Relaxed surfaces of Ca2Sn3O8 (R-3m)

Miller indices refer to the conventional cell with roughly a = 6.4 Å, c = 15.0 Å. A slab's termination, or an adsorbate's site, needn't be the most stable one. Unless it was free, the lattice is the bulk crystal's, which may come from another functional.

A (0001) slab (4 Ca, 16 O and 6 Sn atoms), relaxed in r2SCAN:
26
Lattice="6.279 0 0 -3.1395 5.4378 0 0 0 24.9647" pbc="T T F"
Ca 0 0 7.886
O 1.682 0.971 8.748
O 4.597 0.971 8.748
O 3.139 3.495 8.748
O 0 3.625 8.73
Sn 3.139 0.006 9.829
Sn 1.575 2.716 9.829
Sn 4.704 2.716 9.829
O 3.139 1.813 10.905
O 0 1.988 10.974
O -1.418 4.444 10.974
O 1.418 4.444 10.974
Ca 0 0 12.163
Ca 0 3.625 12.802
O 0 1.638 13.99
O -1.721 4.619 13.99
O 1.721 4.619 13.99
O 3.139 1.813 14.06
Sn 1.575 0.909 15.136
Sn 4.704 0.909 15.136
Sn 3.139 3.619 15.136
O 0 0 16.235
O 3.139 0.13 16.216
O 1.682 2.654 16.216
O 4.597 2.654 16.216
Ca 0 3.625 17.079
